Relaxed structures from a DFT study of interstitial O in amorphous Ga2O3

They can include metastable forms and reference structures, such as a clean host or a free molecule. Learned potentials proposed many of the starting structures, and made any amorphous part.

A periodic cell (Ga72O109), relaxed in r2SCAN:
181
Lattice="12.8654 0 0 0 12.8654 0 0 0 12.8654" pbc="T T T"
O 2.223 9.498 0.008
O 4.988 11.161 0.15
O 12.76 12.032 0.071
Ga 10.744 6.218 0.183
O 6.482 7.092 0.283
Ga 5.882 4.284 0.372
Ga 6.829 11.19 0.388
O 3.38 0.957 0.506
O 12.156 9.301 0.476
O 1.77 6.264 0.609
Ga 6.982 1.337 0.694
Ga 1.918 2.039 1.026
Ga 7.989 6.455 1.001
Ga 2.223 7.996 1.025
Ga 11.31 11.182 0.997
O 2.576 3.834 1.095
Ga 5.31 8.163 1.148
O 9.757 10.051 1.099
Ga 4.303 12.427 1.32
O 8.344 2.357 1.401
O 12.777 4.102 1.511
Ga 11.418 1.436 1.751
O 10.515 12.708 1.813
O 5.829 0.532 1.928
O 0.389 1.407 2.023
O 11.027 6.234 1.978
O 3.752 7.707 1.986
Ga 1.471 5.179 2.098
O 7.574 11.411 2.105
O 5.479 4.073 2.171
O 6.087 9.415 2.189
Ga 12.272 8.936 2.322
O 8.399 5.494 2.515
Ga 8.45 9.827 2.48
O 8.408 7.99 2.633
O 1.154 8.353 2.568
O 10.649 2.816 2.733
O 12.22 10.781 2.685
O 3.731 11.526 2.797
Ga 3.811 3.702 2.94
Ga 11.591 4.603 2.886
O 2.673 2.212 3.012
O 5.926 6.638 3.136
Ga 8.878 2.399 3.301
Ga 6.82 4.883 3.34
O 3.027 5.373 3.254
Ga 9.966 6.852 3.437
Ga 6.716 12.662 3.425
Ga 9.828 12.304 3.521
O 0.347 5.408 3.613
O 8.423 0.593 3.658
Ga 1.065 1.713 3.718
Ga 4.16 6.875 3.661
O 11.216 8.329 3.703
Ga 5.337 9.806 3.8
O 7.341 3.175 3.897
O 9.388 10.571 3.946
Ga 2.002 8.884 4.129
Ga 7.37 7.344 4.24
Ga 2.745 11.91 4.231
O 10.582 5.226 4.304
O 3.848 8.825 4.323
Ga 12.714 11.544 4.32
O 1.202 0.036 4.367
O 11.324 0.093 4.42
O 6.059 11.306 4.568
O 4.511 3.586 4.746
O 1.526 10.534 4.66
O 5.741 0.829 4.775
O 12.801 2.537 4.901
O 9.142 7.625 5.024
O 6.46 8.748 4.974
Ga 6.06 2.55 5.085
O 7.196 5.637 5.072
Ga 10.347 9.404 5.062
O 9.674 2.289 5.29
Ga 0.705 6.121 5.283
O 1.721 7.622 5.418
O 4.15 6.501 5.537
Ga 11.359 1.519 5.625
O 11.821 10.528 5.628
O 1.799 4.683 5.948
Ga 3.7 4.769 5.922
O 3.581 12.092 5.867
O 9.461 3.455 6.141
Ga 10.806 4.911 6.107
Ga 5.448 12.321 6.077
O 12.12 6.349 6.432
Ga 0.744 3.289 6.46
Ga 7.849 4.704 6.545
O 6.716 3.194 6.614
Ga 3.277 7.732 6.679
Ga 6.373 8.888 6.768
O 9.771 9.273 6.815
O 11.909 3.654 7.039
O 9.406 5.641 7.035
Ga 9.238 7.453 6.986
O 8.824 11.996 7.124
O 1.542 1.822 7.173
Ga 2.511 11.344 7.182
O 11.607 0.75 7.309
O 2.906 9.521 7.297
O 5.943 10.529 7.431
Ga 12.405 10.484 7.368
O 6.225 0.145 7.567
O 7.517 7.749 7.59
O 4.164 4.576 7.67
O 0.807 11.831 7.657
O 4.963 8.078 7.775
O 0.179 8.83 7.819
Ga 10.108 12.786 8.033
O 6.881 5.173 8.15
O 2.377 6.918 8.134
Ga 5.801 3.635 8.183
Ga 12.116 7.135 8.227
Ga 7.408 11.633 8.229
Ga 2.895 2.379 8.345
O 4.649 2.114 8.356
Ga 0.312 0.811 8.566
O 10.38 7.665 8.62
O 3.633 11.687 8.61
Ga 6.218 6.785 8.715
Ga 9.818 9.431 8.746
Ga 4.361 9.852 8.698
O 11.012 10.967 8.662
Ga 11.619 3.813 8.925
Ga 1.681 8.485 8.994
O 2.102 3.873 9.069
Ga 3.154 5.494 9.153
O 12.378 5.499 9.15
O 8.169 10.072 9.239
Ga 5.978 0.967 9.255
O 6.941 2.59 9.356
O 9.898 3.893 9.366
O 9.637 0.899 9.487
O 12.696 2.436 9.528
O 2.072 1.113 9.577
Ga 8.762 2.583 9.692
O 4.824 6.061 9.829
O 7.288 12.572 9.881
O 0.31 7.734 10.036
O 3.018 9.235 9.952
Ga 3.191 12.601 10.117
O 12.481 12.793 10.166
O 6.74 7.622 10.35
O 5.313 10.223 10.3
Ga 6.948 9.444 10.488
Ga 11.422 11.255 10.508
Ga 1.402 2.891 10.601
O 4.698 0.665 10.672
Ga 0.409 5.96 10.744
O 2.284 5.91 10.833
O 10.447 9.294 10.927
O 0.052 10.194 10.871
Ga 8.719 0.159 11.103
O 3.147 3.239 11.417
O 8.65 2.115 11.519
O 0.373 4.242 11.513
Ga 5.37 6.862 11.474
Ga 12.153 8.575 11.471
O 2.689 11.55 11.504
Ga 3.841 9.944 11.628
O 10.212 12.002 11.662
Ga 12.462 0.687 11.838
Ga 4.239 1.887 11.954
O 12.094 6.788 12.02
O 1.028 1.811 12.193
O 7.61 9.826 12.194
Ga 1.133 10.821 12.225
Ga 2.845 4.949 12.349
O 4.507 8.332 12.29
Ga 9.339 9.156 12.412
O 4.649 5.38 12.476
O 7.522 12.769 12.572
O 5.817 2.509 12.664
Ga 12.109 3.566 12.739
O 10.438 4.42 12.688
O 11.335 1.861 12.789
Ga 8.89 3.4 12.8
O 7.622 4.758 12.846
O 9.29 7.313 12.809

A periodic cell (Ga72O109), relaxed in HSE06:
181
Lattice="12.8654 0 0 0 12.8654 0 0 0 12.8654" pbc="T T T"
O 7.615 4.765 0.013
O 2.221 9.492 0.007
O 4.992 11.173 0.143
O 12.762 12.025 0.065
Ga 10.727 6.22 0.181
O 6.463 7.09 0.295
Ga 5.876 4.286 0.386
Ga 6.828 11.192 0.383
O 3.386 0.966 0.505
O 12.171 9.295 0.495
O 1.766 6.268 0.615
Ga 6.982 1.335 0.687
Ga 1.921 2.045 1.017
Ga 7.977 6.481 1.011
Ga 2.216 7.998 1.035
Ga 11.345 11.175 1.024
O 2.563 3.839 1.094
Ga 5.292 8.172 1.145
O 9.779 10.069 1.091
Ga 4.303 12.429 1.315
O 8.341 2.355 1.393
O 12.765 4.109 1.503
Ga 11.426 1.446 1.742
O 10.552 12.707 1.832
O 5.841 0.516 1.919
O 0.395 1.425 2.018
O 11.01 6.228 1.974
O 3.745 7.687 1.978
Ga 1.47 5.176 2.094
O 7.572 11.392 2.102
O 5.473 4.082 2.183
O 6.046 9.425 2.183
Ga 12.281 8.929 2.335
O 8.39 5.538 2.534
Ga 8.492 9.842 2.475
O 8.396 8.018 2.633
O 1.16 8.358 2.584
O 10.647 2.813 2.727
O 12.235 10.77 2.704
O 3.702 11.553 2.782
Ga 11.591 4.612 2.879
O 2.67 2.226 3.013
Ga 3.809 3.706 2.955
O 5.922 6.641 3.15
Ga 8.879 2.394 3.291
Ga 6.82 4.894 3.345
O 3.024 5.37 3.254
Ga 9.953 6.843 3.434
Ga 6.724 12.652 3.416
Ga 9.847 12.315 3.531
O 8.431 0.588 3.645
O 0.35 5.405 3.608
Ga 1.07 1.708 3.712
Ga 4.154 6.874 3.66
O 11.2 8.326 3.692
Ga 5.346 9.791 3.809
O 7.35 3.184 3.885
O 9.411 10.581 3.943
Ga 2.007 8.885 4.145
Ga 7.367 7.351 4.235
Ga 2.744 11.913 4.229
O 10.595 5.229 4.301
O 3.849 8.816 4.306
Ga 12.723 11.534 4.337
O 1.2 0.03 4.351
O 11.329 0.074 4.454
O 6.036 11.314 4.56
O 1.538 10.535 4.668
O 5.765 0.84 4.762
O 4.512 3.586 4.755
O 12.812 2.516 4.91
O 9.137 7.615 5.013
O 6.462 8.75 4.987
Ga 6.07 2.562 5.073
O 7.191 5.641 5.074
Ga 10.355 9.402 5.055
O 9.696 2.305 5.286
Ga 0.71 6.115 5.28
O 1.718 7.619 5.425
O 4.13 6.5 5.536
Ga 11.366 1.514 5.633
O 11.841 10.499 5.637
O 1.797 4.675 5.947
Ga 3.697 4.77 5.928
O 3.578 12.109 5.864
O 9.47 3.445 6.116
Ga 10.806 4.906 6.101
Ga 5.438 12.35 6.054
O 12.126 6.341 6.429
Ga 0.744 3.283 6.461
Ga 7.847 4.711 6.542
O 6.722 3.2 6.604
Ga 3.276 7.726 6.692
Ga 6.371 8.876 6.78
O 9.745 9.271 6.789
O 11.914 3.661 7.037
O 9.405 5.639 7.019
Ga 9.228 7.448 6.975
O 1.539 1.826 7.185
Ga 2.525 11.339 7.181
O 8.825 11.986 7.152
O 11.605 0.75 7.317
O 2.939 9.524 7.278
Ga 12.426 10.473 7.378
O 5.95 10.506 7.459
O 6.211 0.127 7.557
O 7.519 7.744 7.598
O 0.819 11.821 7.648
O 4.167 4.579 7.671
O 4.968 8.06 7.779
O 0.194 8.819 7.84
Ga 10.107 12.791 8.04
O 6.875 5.173 8.143
O 2.385 6.916 8.149
Ga 5.8 3.635 8.168
Ga 12.113 7.133 8.216
Ga 7.395 11.625 8.232
O 4.648 2.114 8.335
Ga 2.893 2.364 8.355
Ga 0.313 0.814 8.571
O 10.385 7.688 8.591
O 3.632 11.68 8.615
Ga 6.216 6.779 8.723
Ga 9.805 9.447 8.702
Ga 4.368 9.849 8.692
O 11.021 10.955 8.656
Ga 11.625 3.819 8.923
Ga 1.681 8.462 9.023
O 2.122 3.862 9.081
Ga 5.975 0.973 9.238
Ga 3.158 5.487 9.163
O 12.376 5.509 9.151
O 8.172 10.07 9.249
O 6.939 2.591 9.338
O 9.908 3.886 9.366
O 9.613 0.911 9.475
O 12.705 2.442 9.517
O 2.071 1.101 9.577
Ga 8.757 2.593 9.688
O 4.822 6.059 9.838
O 3.018 9.24 9.941
O 7.275 12.579 9.871
O 0.312 7.734 10.062
Ga 3.195 12.596 10.117
O 12.469 12.795 10.164
O 5.314 10.202 10.301
O 6.735 7.615 10.355
Ga 6.952 9.433 10.491
Ga 11.415 11.246 10.508
Ga 1.399 2.895 10.606
O 4.688 0.686 10.656
O 2.272 5.892 10.837
Ga 0.398 5.959 10.752
O 10.459 9.294 10.946
O 0.046 10.196 10.884
Ga 8.708 0.164 11.088
O 3.137 3.236 11.433
O 8.639 2.128 11.512
O 0.347 4.234 11.502
Ga 5.367 6.86 11.48
Ga 12.151 8.577 11.486
O 2.694 11.54 11.498
Ga 3.843 9.938 11.618
O 10.194 12.008 11.627
Ga 12.467 0.683 11.835
Ga 4.24 1.892 11.953
O 12.079 6.786 12.024
O 1.031 1.804 12.187
O 7.615 9.827 12.194
Ga 1.14 10.816 12.222
O 4.505 8.332 12.285
Ga 2.846 4.951 12.356
Ga 9.344 9.169 12.413
O 4.649 5.373 12.473
O 7.522 12.771 12.567
O 5.812 2.513 12.677
Ga 12.093 3.574 12.737
O 10.423 4.421 12.69
O 11.348 1.861 12.785
Ga 8.874 3.407 12.796
O 9.283 7.326 12.824

A periodic cell (Ga72O109, charge -1, net moment 1 μB), relaxed in r2SCAN:
181
Lattice="12.8654 0 0 0 12.8654 0 0 0 12.8654" pbc="T T T"
Ga 10.773 6.163 0.146
O 5.004 11.225 0.105
O 6.476 6.997 0.242
Ga 5.888 4.199 0.306
O 0.376 12.12 0.397
O 3.34 0.948 0.495
O 12.239 9.309 0.523
Ga 6.803 11.082 0.498
O 1.765 6.257 0.593
Ga 7.002 1.287 0.694
Ga 8.007 6.281 0.793
Ga 1.861 2.014 1.037
Ga 2.192 8.002 1.013
Ga 11.468 11.243 0.995
O 2.564 3.816 1.116
Ga 5.345 8.071 1.176
O 9.845 10.019 1.154
O 8.386 2.28 1.289
Ga 4.298 12.433 1.303
O 12.744 4.183 1.44
Ga 11.333 1.486 1.779
O 5.848 0.511 1.924
O 10.993 6.27 1.947
O 3.73 7.666 1.93
O 10.593 12.71 1.974
O 0.316 1.559 2.077
O 5.472 4.07 2.127
Ga 1.441 5.183 2.08
O 6.016 9.508 2.06
O 7.636 11.439 2.162
O 8.349 5.556 2.433
Ga 12.256 8.947 2.351
Ga 8.605 9.901 2.531
O 1.149 8.352 2.578
O 10.611 2.896 2.719
O 8.402 8.088 2.664
Ga 11.557 4.635 2.822
O 12.223 10.77 2.768
O 3.766 11.508 2.793
Ga 3.778 3.702 2.893
O 2.672 2.189 3.036
O 5.883 6.729 3.02
Ga 6.79 4.931 3.242
O 3 5.37 3.258
Ga 9.915 6.884 3.389
Ga 6.796 12.73 3.43
O 0.307 5.404 3.588
Ga 4.123 6.908 3.629
Ga 9.886 12.366 3.647
Ga 9.051 2.514 3.705
O 11.188 8.321 3.723
Ga 5.296 9.902 3.706
O 8.49 0.687 3.808
Ga 1.038 1.756 3.758
O 7.39 3.256 3.879
O 9.427 10.629 4.042
Ga 7.327 7.436 4.144
Ga 1.988 8.903 4.135
O 10.49 5.219 4.222
O 3.84 8.852 4.235
Ga 2.726 11.934 4.183
O 1.186 0.04 4.305
Ga 12.709 11.548 4.391
O 6.053 11.375 4.532
O 11.334 0.097 4.628
O 5.768 0.929 4.715
O 4.508 3.635 4.712
O 1.556 10.553 4.708
O 6.421 8.82 4.912
O 12.8 2.549 4.97
Ga 6.074 2.647 5.046
O 7.025 5.728 4.979
O 9.096 7.547 5.005
Ga 10.38 9.411 5.098
Ga 0.63 6.13 5.256
O 9.962 2.762 5.378
O 1.701 7.605 5.391
O 4.128 6.528 5.502
O 11.88 10.435 5.667
Ga 11.321 1.574 5.782
O 3.568 12.172 5.813
Ga 10.662 4.597 5.931
Ga 3.626 4.8 5.862
O 1.74 4.703 5.96
Ga 5.412 12.43 5.976
O 12.022 6.261 6.362
Ga 0.689 3.318 6.519
Ga 7.566 4.97 6.545
O 6.738 3.295 6.591
Ga 3.256 7.734 6.669
Ga 6.406 8.857 6.718
O 9.623 9.251 6.768
O 9.313 5.417 6.86
Ga 9.263 7.34 6.907
O 11.811 3.628 7.089
Ga 2.535 11.335 7.115
O 1.447 1.814 7.195
O 3.006 9.54 7.201
O 8.871 12.023 7.21
O 11.587 0.709 7.438
Ga 12.481 10.404 7.412
O 6.232 0.132 7.471
O 7.501 7.601 7.463
O 5.987 10.472 7.453
O 4.13 4.649 7.616
O 0.848 11.78 7.64
O 4.984 8.058 7.745
O 0.273 8.7 7.748
O 4.564 2.073 8.071
Ga 5.669 3.671 8.121
O 2.381 6.908 8.127
Ga 12.118 7.084 8.102
Ga 9.972 0.167 8.228
O 9.117 1.813 8.178
O 6.803 5.196 8.216
Ga 7.38 11.599 8.211
Ga 2.823 2.328 8.325
O 10.359 7.589 8.492
O 3.664 11.701 8.549
Ga 0.252 0.794 8.64
Ga 4.403 9.862 8.65
Ga 6.153 6.832 8.723
Ga 9.818 9.405 8.679
O 11.176 10.667 8.688
Ga 11.568 3.87 8.965
Ga 1.681 8.437 9.04
Ga 5.847 1.013 9.107
O 2.107 3.852 9.06
O 12.389 5.532 9.134
Ga 3.122 5.489 9.151
O 8.152 10.03 9.217
O 6.634 2.732 9.445
O 12.634 2.478 9.53
O 9.847 4.014 9.487
O 2.039 1.118 9.593
Ga 8.479 2.844 9.56
O 4.784 6.071 9.828
O 7.186 12.708 9.756
O 3.067 9.217 9.888
O 9.866 12.485 9.99
O 0.321 7.782 10.092
Ga 3.151 12.567 10.062
O 12.575 12.789 10.238
O 6.748 7.598 10.341
O 5.349 10.214 10.278
Ga 6.973 9.416 10.514
Ga 11.357 11.311 10.503
O 4.619 0.729 10.553
Ga 1.336 2.881 10.606
O 2.277 5.914 10.827
Ga 0.394 6.012 10.757
O 0.073 10.252 10.94
Ga 8.488 0.194 11.043
O 10.431 9.325 10.99
O 8.665 2.08 11.273
O 3.078 3.209 11.433
O 0.349 4.283 11.474
Ga 5.354 6.83 11.468
Ga 12.172 8.653 11.514
O 2.766 11.507 11.453
Ga 3.874 9.911 11.593
Ga 4.194 1.858 11.926
Ga 12.397 0.482 12.028
O 12.093 6.831 12.026
O 7.638 9.802 12.226
O 10.934 11.985 12.221
O 0.86 1.899 12.256
Ga 2.819 4.933 12.344
O 4.586 8.331 12.277
Ga 1.208 10.846 12.256
O 4.642 5.309 12.438
Ga 9.371 9.127 12.488
O 5.795 2.422 12.637
O 10.458 4.373 12.628
O 7.55 12.676 12.578
Ga 8.97 3.257 12.714
Ga 12.162 3.465 12.698
O 7.639 4.627 12.717
O 11.239 1.845 12.824
O 9.299 7.254 12.755
O 2.283 9.46 12.823

A periodic cell (Ga72O109, charge -1, net moment 1 μB), relaxed in HSE06:
181
Lattice="12.8654 0 0 0 12.8654 0 0 0 12.8654" pbc="T T T"
Ga 10.744 6.163 0.149
O 5.016 11.237 0.102
O 6.458 7.008 0.249
Ga 5.885 4.196 0.323
O 0.389 12.126 0.398
O 3.345 0.955 0.498
O 12.262 9.32 0.55
Ga 6.81 11.09 0.482
O 1.762 6.263 0.595
Ga 7 1.284 0.686
Ga 7.985 6.311 0.818
Ga 1.861 2.022 1.026
Ga 2.181 8.01 1.019
Ga 11.488 11.246 0.999
O 2.556 3.822 1.119
Ga 5.32 8.09 1.162
O 9.863 10.022 1.157
O 8.377 2.278 1.278
Ga 4.303 12.434 1.3
O 12.736 4.186 1.433
Ga 11.343 1.494 1.773
O 5.861 0.5 1.917
O 3.721 7.655 1.92
O 10.966 6.255 1.95
O 10.627 12.716 1.989
O 0.323 1.576 2.076
O 5.467 4.064 2.141
Ga 1.438 5.183 2.072
O 5.987 9.511 2.057
O 7.634 11.422 2.151
Ga 12.258 8.952 2.368
O 8.327 5.582 2.455
Ga 8.624 9.902 2.525
O 1.147 8.354 2.593
O 10.61 2.885 2.727
O 8.387 8.102 2.659
Ga 11.555 4.634 2.816
O 12.221 10.767 2.789
O 3.754 11.528 2.784
Ga 3.773 3.707 2.906
O 2.669 2.203 3.04
O 5.873 6.722 3.022
Ga 6.78 4.928 3.254
O 2.996 5.371 3.253
Ga 9.892 6.862 3.39
Ga 6.805 12.718 3.419
O 0.31 5.4 3.579
Ga 4.118 6.908 3.622
Ga 9.904 12.368 3.646
Ga 9.059 2.502 3.718
O 11.165 8.317 3.717
Ga 5.302 9.888 3.709
O 8.5 0.677 3.795
Ga 1.043 1.75 3.753
O 7.405 3.258 3.887
O 9.444 10.636 4.03
Ga 7.31 7.427 4.133
Ga 1.992 8.899 4.146
O 10.499 5.196 4.221
O 3.837 8.843 4.213
Ga 2.73 11.936 4.179
O 1.19 0.038 4.295
Ga 12.727 11.541 4.403
O 6.039 11.378 4.52
O 11.339 0.065 4.658
O 5.79 0.933 4.704
O 4.503 3.632 4.721
O 1.57 10.555 4.699
O 6.413 8.813 4.914
O 12.807 2.522 4.983
Ga 6.076 2.652 5.039
O 6.968 5.717 4.988
O 9.052 7.474 4.98
Ga 10.421 9.439 5.073
Ga 0.638 6.123 5.243
O 9.973 2.735 5.391
O 1.683 7.614 5.407
O 4.094 6.533 5.499
O 11.92 10.412 5.683
Ga 11.334 1.549 5.784
O 3.567 12.181 5.808
Ga 10.65 4.572 5.925
Ga 3.625 4.803 5.866
O 1.737 4.695 5.954
Ga 5.407 12.445 5.955
O 12.023 6.264 6.333
Ga 0.687 3.315 6.518
Ga 7.549 4.972 6.537
O 6.736 3.29 6.587
Ga 3.249 7.733 6.686
Ga 6.4 8.845 6.717
O 9.617 9.214 6.691
O 9.301 5.397 6.843
Ga 9.247 7.319 6.871
O 11.825 3.659 7.094
Ga 2.55 11.332 7.114
O 1.439 1.821 7.212
O 3.035 9.544 7.179
O 8.875 11.959 7.219
Ga 12.508 10.386 7.437
O 6.212 0.122 7.462
O 11.568 0.73 7.463
O 7.502 7.597 7.459
O 5.991 10.454 7.46
O 4.129 4.648 7.615
O 0.86 11.763 7.631
O 4.989 8.047 7.747
O 0.265 8.679 7.828
Ga 12.089 7.076 8.046
O 4.56 2.082 8.084
Ga 5.665 3.672 8.11
O 2.394 6.908 8.149
Ga 9.987 0.061 8.216
O 9.103 1.777 8.195
O 6.793 5.196 8.207
Ga 7.378 11.599 8.187
Ga 2.818 2.317 8.34
O 10.35 7.618 8.443
O 3.667 11.7 8.549
Ga 9.79 9.44 8.566
Ga 4.42 9.868 8.64
Ga 0.239 0.819 8.663
Ga 6.152 6.829 8.727
O 11.165 10.678 8.673
Ga 11.592 3.912 8.973
Ga 5.843 1.015 9.095
O 2.127 3.845 9.074
O 12.395 5.591 9.141
Ga 1.695 8.408 9.092
Ga 3.129 5.48 9.164
O 8.158 10.02 9.209
O 6.654 2.729 9.414
O 12.649 2.506 9.52
O 9.867 4.005 9.461
O 2.036 1.108 9.598
Ga 8.483 2.889 9.581
O 7.194 12.727 9.729
O 4.788 6.066 9.835
O 3.087 9.233 9.871
O 9.863 12.482 10.003
Ga 3.156 12.565 10.058
O 0.421 7.814 10.239
O 12.547 12.802 10.235
O 6.745 7.594 10.341
O 5.364 10.204 10.274
O 4.616 0.741 10.544
Ga 6.987 9.408 10.507
Ga 11.342 11.293 10.527
Ga 1.335 2.9 10.616
O 2.277 5.875 10.837
Ga 0.393 6.031 10.79
Ga 8.477 0.212 11.026
O 10.464 9.35 11.037
O 0.07 10.282 10.959
O 8.658 2.099 11.271
O 2.779 11.503 11.446
O 3.072 3.204 11.454
O 0.305 4.284 11.451
Ga 5.358 6.83 11.47
Ga 12.19 8.67 11.555
Ga 3.88 9.908 11.574
Ga 4.194 1.856 11.927
Ga 12.399 0.481 12.028
O 12.057 6.833 12.037
O 7.648 9.809 12.219
O 10.95 11.997 12.237
O 0.859 1.907 12.253
O 4.58 8.331 12.264
Ga 1.222 10.855 12.259
Ga 2.835 4.934 12.357
O 4.652 5.303 12.441
Ga 9.378 9.135 12.496
O 5.791 2.424 12.642
O 10.44 4.372 12.64
O 7.552 12.685 12.562
Ga 8.953 3.271 12.724
Ga 12.146 3.476 12.695
O 11.25 1.85 12.825
O 7.63 4.642 12.751
O 9.28 7.264 12.774
O 2.287 9.465 12.827

A periodic cell (Ga72O109, charge -2), relaxed in r2SCAN:
181
Lattice="12.8654 0 0 0 12.8654 0 0 0 12.8654" pbc="T T T"
Ga 10.75 6.166 0.149
O 5.005 11.237 0.096
O 6.462 6.994 0.247
Ga 5.883 4.196 0.31
O 0.41 12.142 0.418
O 3.334 0.957 0.496
Ga 6.801 11.085 0.488
O 1.762 6.267 0.585
O 12.3 9.326 0.571
Ga 6.999 1.294 0.699
Ga 7.99 6.287 0.812
Ga 1.846 2.014 1.032
Ga 2.177 8.017 1.017
Ga 11.507 11.241 1.012
O 2.562 3.815 1.11
Ga 5.326 8.068 1.169
O 9.88 10.013 1.194
O 8.38 2.296 1.28
Ga 4.297 12.44 1.299
O 12.75 4.177 1.42
Ga 11.344 1.5 1.756
O 5.844 0.518 1.932
O 3.715 7.658 1.927
O 10.993 6.27 1.953
O 5.989 9.512 2.042
O 10.631 12.72 1.97
O 0.318 1.57 2.092
O 5.464 4.053 2.131
Ga 1.449 5.178 2.062
O 7.626 11.432 2.154
Ga 12.256 8.944 2.381
O 8.329 5.558 2.455
Ga 8.602 9.903 2.53
O 1.148 8.344 2.604
O 10.616 2.885 2.714
O 8.38 8.099 2.663
Ga 11.569 4.622 2.806
O 12.226 10.766 2.823
O 3.753 11.524 2.786
Ga 3.776 3.691 2.906
O 2.664 2.192 3.044
O 5.868 6.717 3.005
Ga 6.772 4.9 3.255
O 3.003 5.363 3.255
Ga 9.884 6.832 3.383
Ga 6.798 12.723 3.428
O 0.324 5.392 3.566
Ga 4.116 6.903 3.628
Ga 9.915 12.395 3.626
Ga 9.061 2.513 3.708
O 11.161 8.303 3.731
Ga 5.307 9.88 3.704
O 8.498 0.684 3.799
Ga 1.028 1.773 3.78
O 7.387 3.228 3.881
O 9.452 10.67 4.002
Ga 7.303 7.392 4.141
O 10.503 5.167 4.206
O 3.839 8.846 4.226
Ga 1.992 8.91 4.151
Ga 2.743 11.956 4.191
O 1.199 0.057 4.329
Ga 12.729 11.562 4.436
O 6.071 11.352 4.516
O 11.342 0.085 4.662
O 5.79 0.893 4.739
O 4.505 3.607 4.721
O 1.576 10.567 4.722
O 6.404 8.789 4.901
O 12.792 2.556 5.001
O 6.916 5.676 4.992
O 9.022 7.339 4.966
Ga 10.443 9.477 5.022
Ga 6.077 2.616 5.064
Ga 0.661 6.104 5.231
O 9.961 2.744 5.38
O 1.697 7.605 5.399
O 4.113 6.523 5.504
O 11.914 10.412 5.716
Ga 11.315 1.569 5.825
O 3.601 12.179 5.815
Ga 10.663 4.583 5.928
Ga 3.643 4.786 5.872
O 1.752 4.684 5.959
Ga 5.456 12.365 6.008
O 12.037 6.223 6.303
Ga 7.566 4.948 6.532
O 9.364 9.269 6.464
Ga 0.674 3.329 6.566
O 6.736 3.275 6.599
Ga 3.262 7.735 6.678
Ga 6.419 8.876 6.707
O 9.311 5.381 6.874
Ga 9.237 7.334 6.859
O 11.793 3.634 7.125
Ga 2.568 11.338 7.11
O 1.439 1.808 7.2
O 3.035 9.544 7.179
O 7.485 7.595 7.443
O 5.945 10.521 7.366
O 6.299 0.16 7.468
O 11.568 0.678 7.453
Ga 12.565 10.365 7.466
O 8.992 11.702 7.451
O 4.146 4.638 7.622
O 0.885 11.769 7.633
O 5.001 8.079 7.759
O 0.336 8.655 7.783
Ga 12.064 7.105 8.004
O 4.574 2.067 8.079
Ga 5.692 3.672 8.14
O 2.417 6.897 8.14
O 9.05 1.772 8.18
O 6.807 5.202 8.2
O 10.393 7.817 8.235
Ga 9.629 9.899 8.175
Ga 9.904 0.218 8.27
Ga 2.827 2.304 8.325
Ga 7.321 11.612 8.268
O 3.692 11.706 8.547
Ga 4.413 9.856 8.643
Ga 0.208 0.812 8.661
Ga 6.168 6.832 8.718
O 11.232 10.632 8.687
O 2.108 3.84 9.04
Ga 11.511 3.929 9.008
Ga 5.895 1.062 9.12
O 12.376 5.613 9.111
Ga 1.71 8.393 9.088
Ga 3.136 5.465 9.151
O 8.052 9.996 9.167
O 12.62 2.513 9.518
O 6.67 2.764 9.463
Ga 8.58 2.869 9.511
O 2.025 1.113 9.598
O 9.863 4.132 9.676
O 4.793 6.061 9.825
O 7.137 12.693 9.812
O 3.089 9.229 9.884
O 9.834 12.421 10.024
Ga 3.165 12.578 10.052
O 0.428 7.827 10.239
O 12.53 12.787 10.231
O 5.371 10.198 10.269
O 6.756 7.567 10.354
O 4.618 0.755 10.545
Ga 6.989 9.378 10.528
Ga 11.312 11.247 10.534
Ga 1.32 2.892 10.592
O 2.277 5.885 10.816
Ga 0.38 6.037 10.755
Ga 8.478 0.213 11.048
O 0.093 10.287 10.965
O 10.496 9.381 11.117
O 8.665 2.081 11.264
O 3.067 3.213 11.425
O 0.317 4.296 11.444
O 2.789 11.517 11.445
Ga 5.356 6.819 11.465
Ga 12.202 8.676 11.564
Ga 3.891 9.918 11.585
Ga 4.184 1.865 11.923
Ga 12.392 0.471 12.017
O 12.069 6.832 12.04
O 0.855 1.907 12.249
O 7.647 9.799 12.237
Ga 2.818 4.932 12.337
O 4.585 8.327 12.265
Ga 1.234 10.87 12.264
O 10.963 11.993 12.254
O 4.638 5.305 12.442
Ga 9.386 9.136 12.526
O 5.783 2.422 12.643
O 7.552 12.683 12.593
Ga 8.954 3.261 12.684
Ga 12.143 3.477 12.677
O 10.443 4.371 12.689
O 7.627 4.637 12.732
O 11.241 1.85 12.807
O 9.28 7.261 12.782
O 2.31 9.488 12.847
